Relaxed structures: I-42d CuAlSe2(110) on R-3m RbLuSe2(10-11)

3 cells of CuAlSe2(110) on 4 of RbLuSe2(10-11), with [1-10] along [1-210]; the film is strained by +4.3% and −3.4% in the plane and +0.6% along its normal. The learned potential PET-MAD placed the film on the substrate, for up to three pairs of terminations. DFT then relaxed up to 6 Å on each side of the interface, with the rest of the substrate held and the rest of the film rigid, and the same atoms of each slab alone.

The interface (36 Al, 36 Cu, 24 Lu, 24 Rb and 120 Se atoms), relaxed in r2SCAN+rVV10:
240
Lattice="8.2219 0 0 -4.111 15.9562 0 0 0 60.48" pbc="T T F"
Rb 2.022 5.028 7.441
Rb -0.034 13.006 7.441
Se 4.093 7.417 8.426
Se 0.022 7.504 8.374
Se 2.037 15.395 8.426
Se -2.034 15.482 8.374
Lu -0.016 0.811 9.565
Lu 4.128 0.845 9.597
Lu -2.071 8.79 9.565
Lu 2.072 8.823 9.597
Se 2.045 2.722 10.286
Se 6.177 2.67 10.315
Se 4.122 10.648 10.315
Se -0.011 10.7 10.286
Rb 4.168 5.241 11.019
Rb -0.057 5.266 10.987
Rb -2.112 13.245 10.987
Rb 2.112 13.219 11.019
Se 2.047 7.824 12.094
Se 6.178 7.835 12.087
Se -0.009 15.802 12.094
Se 4.122 15.813 12.087
Lu 2.056 1.638 12.93
Lu 6.167 1.623 12.929
Lu 0 9.616 12.93
Lu 4.112 9.601 12.929
Se 0 3.29 13.885
Se 4.111 3.29 13.885
Se -2.055 11.268 13.885
Se 2.055 11.268 13.885
Rb 2.055 5.86 14.699
Rb 6.166 5.86 14.699
Rb 0 13.838 14.699
Rb 4.111 13.838 14.699
Se 2.056 0.451 15.512
Se 6.166 0.451 15.512
Se 0 8.429 15.512
Se 4.111 8.429 15.512
Lu 0 2.135 16.459
Lu 4.111 2.135 16.459
Lu -2.055 10.114 16.459
Lu 2.055 10.114 16.459
Se 2.055 3.82 17.406
Se 6.166 3.82 17.406
Se 0 11.798 17.406
Se 4.111 11.798 17.406
Rb 0 6.389 18.219
Rb 4.111 6.389 18.219
Rb -2.055 14.367 18.219
Rb 2.055 14.367 18.219
Se 0 0.981 19.033
Se 4.111 0.981 19.033
Se -2.055 8.959 19.033
Se 2.056 8.959 19.033
Lu 2.055 2.665 19.98
Lu 6.166 2.665 19.98
Lu 0 10.643 19.98
Lu 4.111 10.643 19.98
Se 0 4.349 20.926
Se 4.111 4.349 20.926
Se -2.055 12.328 20.926
Se 2.056 12.328 20.926
Rb 2.055 6.919 21.74
Rb 6.166 6.919 21.74
Rb 0 14.897 21.74
Rb 4.111 14.897 21.74
Se 2.055 1.51 22.554
Se 6.166 1.51 22.554
Se 0 9.488 22.554
Se 4.111 9.488 22.554
Lu 0.016 3.181 23.485
Lu 4.124 3.185 23.464
Lu -2.068 11.164 23.492
Lu 2.022 11.152 23.521
Se 2.074 4.936 24.273
Se 6.19 4.932 24.271
Se 4.059 12.881 24.432
Se -0.018 12.884 24.505
Rb 4.072 7.515 25.306
Rb -0.083 7.507 25.366
Rb -2.112 15.502 25.384
Rb 2.177 15.514 25.399
Se 0.053 2.13 26.082
Se 4.178 2.107 26.06
Se -2.175 10.032 26.107
Se 1.974 10.075 26.141
Lu 2.142 3.974 26.772
Lu 6.26 3.993 26.782
Lu 4.092 11.794 26.914
Lu -0.234 11.735 27.007
Se 4.22 5.427 27.735
Se 0.121 5.371 27.833
Se -2.208 13.322 27.983
Rb 0.228 15.75 28.399
Se 1.887 12.938 28.456
Rb 1.853 7.997 29.02
Se -0.596 10.551 30.336
Se 7.206 0.068 30.523
Al 1.338 11.926 30.595
Se 2.857 5.192 30.797
Se 3.373 10.606 30.83
Se -1.274 5.211 30.97
Se 2.977 0.165 31.151
Cu -2.554 11.517 31.231
Cu 5.339 0.945 31.585
Cu 0.862 6.114 31.662
Al 4.823 6.066 31.668
Al 0.779 0.84 31.764
Cu -0.997 9.666 32.554
Cu 3.198 14.861 32.626
Se 1.19 13.309 32.665
Se 5.199 8.111 32.82
Al 3.14 9.365 32.846
Se -2.984 13.301 32.812
Cu 3.126 4.237 32.911
Se 1.017 8.152 32.901
Al -0.887 14.511 32.871
Se 1.008 2.805 33.018
Al 7.148 4.006 32.987
Se 5.092 2.744 33.06
Al 1.018 6.728 34.835
Cu 5.17 6.726 34.786
Se -1.028 10.686 34.82
Se 3.114 10.698 34.85
Al -3.064 11.987 34.842
Cu 1.043 12.026 34.757
Se 3.071 15.954 34.846
Cu 1.063 1.271 34.868
Al 5.123 1.276 34.927
Se -1.007 5.412 34.924
Se -0.99 15.904 34.861
Se 3.077 5.455 34.956
Se 5.141 2.695 36.839
Cu -1.008 3.99 36.846
Al 3.104 3.994 36.849
Se 1.03 8.013 36.839
Al -1.007 9.312 36.849
Cu 3.103 9.308 36.846
Se -3.081 13.332 36.839
Cu -1.008 14.627 36.846
Al 3.104 14.631 36.849
Se 1.066 2.696 36.861
Se 5.177 8.015 36.861
Se 1.066 13.334 36.861
Se 3.085 0.034 38.842
Se 7.232 0.038 38.821
Al 1.048 1.333 38.833
Cu 5.157 1.332 38.831
Se -1.026 5.353 38.842
Se 3.121 5.356 38.821
Cu 1.046 6.651 38.831
Al 5.159 6.652 38.833
Se -0.99 10.675 38.821
Se 3.085 10.672 38.842
Cu -3.065 11.97 38.831
Al 1.048 11.971 38.833
Se 1.03 2.695 40.804
Se 5.177 2.696 40.826
Al -1.007 3.994 40.813
Cu 3.103 3.99 40.81
Se 1.066 8.015 40.826
Se 5.141 8.013 40.804
Cu -1.008 9.308 40.81
Al 3.104 9.312 40.813
Se -3.045 13.334 40.826
Se 1.03 13.332 40.804
Al -1.007 14.631 40.813
Cu 3.103 14.627 40.81
Se 3.121 0.038 42.785
Se 7.196 0.034 42.806
Cu 1.046 1.332 42.796
Al 5.159 1.333 42.797
Se -0.99 5.356 42.785
Se 3.085 5.353 42.806
Al 1.048 6.652 42.797
Cu 5.157 6.651 42.796
Se -1.026 10.672 42.806
Se 3.121 10.675 42.785
Al -3.062 11.971 42.797
Cu 1.046 11.97 42.796
Se 1.066 2.696 44.79
Se 5.141 2.695 44.768
Cu -1.008 3.99 44.775
Al 3.104 3.994 44.778
Se 1.03 8.013 44.768
Se 5.177 8.015 44.79
Al -1.007 9.312 44.778
Cu 3.103 9.308 44.775
Se -3.081 13.332 44.768
Se 1.066 13.334 44.79
Cu -1.008 14.627 44.775
Al 3.104 14.631 44.778
Se 7.232 0.038 46.75
Se 3.121 5.356 46.75
Se -0.99 10.675 46.75
Se 3.085 0.034 46.771
Al 1.048 1.333 46.762
Cu 5.157 1.332 46.76
Se -1.026 5.353 46.771
Cu 1.046 6.651 46.76
Al 5.159 6.652 46.762
Se 3.085 10.672 46.771
Cu -3.065 11.97 46.76
Al 1.048 11.971 46.762
Se 1.024 2.729 48.723
Se 5.175 2.684 48.742
Al 7.188 4.006 48.741
Se 1.064 8.003 48.742
Se 5.135 8.048 48.723
Al 3.077 9.324 48.741
Se -3.047 13.322 48.742
Se 1.024 13.366 48.723
Al -1.034 14.643 48.741
Cu 3.12 4.004 48.794
Cu -0.991 9.323 48.794
Cu 3.12 14.642 48.794
Se 3.108 0.083 50.676
Se 7.294 0.123 50.734
Al 5.202 1.308 50.732
Se -1.003 5.402 50.676
Se 3.183 5.442 50.734
Al 1.091 6.627 50.732
Se 3.108 10.721 50.676
Se -0.928 10.76 50.734
Al -3.02 11.946 50.732
Cu 1.18 1.683 50.912
Cu 5.29 7.002 50.912
Cu 1.18 12.32 50.912
Cu -0.901 3.533 52.121
Al 2.952 3.5 52.068
Al -1.159 8.819 52.068
Cu 3.21 8.851 52.121
Al 2.952 14.137 52.068
Cu -0.9 14.17 52.121
Se 5.093 2.629 52.692
Se 0.982 7.947 52.692
Se -3.129 13.266 52.692
Se 1.059 2.652 53.071
Se 5.17 7.971 53.071
Se 1.059 13.29 53.071

The strained slab of I-42d CuAlSe2(110) alone (36 Al, 36 Cu and 72 Se atoms), relaxed in r2SCAN+rVV10:
144
Lattice="8.2219 0 0 -4.111 15.9562 0 0 0 35.84" pbc="T T F"
Se 7.19 0.005 6.647
Se 3.08 5.323 6.647
Se -1.031 10.642 6.647
Se -1.096 5.308 7.017
Se 3.014 10.626 7.017
Se -1.097 15.945 7.017
Cu 5.236 0.894 7.584
Cu 1.126 6.213 7.584
Cu 5.237 11.532 7.584
Al 0.866 0.843 7.662
Al 4.978 6.161 7.662
Al 0.867 11.48 7.662
Cu 3.21 4.341 8.797
Cu -0.9 9.66 8.798
Cu 3.209 14.979 8.797
Se 1.105 2.795 8.988
Se 5.143 2.758 9.046
Al -0.987 3.989 8.983
Se 1.033 8.077 9.046
Se 5.216 8.114 8.987
Al 3.124 9.307 8.983
Se -3.079 13.396 9.046
Se 1.105 13.433 8.987
Al -0.987 14.626 8.983
Cu 1.048 1.364 10.935
Cu 5.159 6.683 10.935
Cu 1.048 12.001 10.935
Se 3.101 0.037 10.978
Se 7.174 0.078 10.993
Al 5.117 1.36 10.986
Se -1.01 5.356 10.978
Se 3.063 5.397 10.993
Al 1.007 6.678 10.986
Se -1.048 10.716 10.993
Se 3.101 10.675 10.978
Al 5.117 11.997 10.986
Se 1.05 2.711 12.977
Se 5.125 2.709 12.955
Cu -1.024 4.005 12.962
Al 3.088 4.009 12.965
Se 1.014 8.028 12.955
Se 5.161 8.03 12.977
Al -1.023 9.327 12.965
Cu 3.087 9.323 12.962
Se -3.097 13.347 12.955
Se 1.05 13.349 12.977
Cu -1.024 14.642 12.962
Al 3.088 14.646 12.965
Se 7.216 0.053 14.937
Al 1.032 1.348 14.948
Cu 5.141 1.347 14.947
Se 3.105 5.371 14.937
Cu 1.03 6.666 14.947
Al 5.143 6.667 14.948
Se -1.006 10.69 14.937
Cu -3.081 11.985 14.947
Al 1.032 11.986 14.948
Se 3.069 0.049 14.958
Se -1.042 5.368 14.958
Se 3.069 10.687 14.958
Se 1.014 2.709 16.92
Se 5.161 2.711 16.942
Al -1.023 4.009 16.929
Cu 3.087 4.005 16.926
Se 1.05 8.03 16.942
Se 5.125 8.028 16.92
Cu -1.024 9.323 16.926
Al 3.088 9.327 16.929
Se -3.061 13.349 16.942
Se 1.014 13.347 16.92
Al -1.023 14.646 16.929
Cu 3.087 14.642 16.926
Se 7.18 0.049 18.922
Se 3.105 0.053 18.901
Cu 1.03 1.347 18.912
Al 5.143 1.348 18.913
Se -1.006 5.371 18.901
Se 3.069 5.368 18.922
Al 1.032 6.667 18.913
Cu 5.141 6.666 18.912
Se -1.042 10.687 18.922
Se 3.105 10.69 18.901
Al -3.079 11.986 18.913
Cu 1.03 11.985 18.912
Se 1.05 2.711 20.906
Se 5.125 2.709 20.884
Cu -1.024 4.005 20.891
Al 3.088 4.009 20.894
Se 1.014 8.028 20.884
Se 5.161 8.03 20.906
Al -1.023 9.327 20.894
Cu 3.087 9.323 20.891
Se -3.097 13.347 20.884
Se 1.05 13.349 20.906
Cu -1.024 14.642 20.891
Al 3.088 14.646 20.894
Se 3.069 0.049 22.887
Se 7.216 0.053 22.866
Al 1.032 1.348 22.877
Cu 5.141 1.347 22.876
Se -1.042 5.368 22.887
Se 3.105 5.371 22.866
Cu 1.03 6.666 22.876
Al 5.143 6.667 22.877
Se -1.006 10.69 22.866
Se 3.069 10.687 22.887
Cu -3.081 11.985 22.876
Al 1.032 11.986 22.877
Se 1.008 2.744 24.839
Se 5.119 8.063 24.839
Se 1.008 13.381 24.839
Se 5.159 2.699 24.858
Cu 3.104 4.019 24.91
Al 7.172 4.021 24.857
Se 1.048 8.018 24.858
Cu -1.007 9.338 24.91
Al 3.061 9.339 24.857
Se -3.063 13.337 24.858
Al -1.05 14.658 24.857
Cu 3.104 14.657 24.91
Se 3.092 0.098 26.791
Se 7.278 0.138 26.85
Al 5.186 1.323 26.848
Se -1.019 5.417 26.791
Se 3.167 5.457 26.85
Al 1.075 6.642 26.848
Se 3.092 10.736 26.791
Se -0.944 10.775 26.85
Al -3.036 11.961 26.848
Cu 1.163 1.698 27.028
Cu 5.274 7.017 27.028
Cu 1.163 12.335 27.028
Al 2.936 3.515 28.184
Cu 7.305 3.548 28.237
Al -1.175 8.834 28.184
Cu 3.194 8.866 28.237
Cu -0.916 14.185 28.237
Al 2.936 14.152 28.184
Se 5.077 2.644 28.808
Se 0.966 7.962 28.808
Se -3.145 13.281 28.808
Se 1.043 2.667 29.187
Se 5.154 7.986 29.187
Se 1.043 13.305 29.187
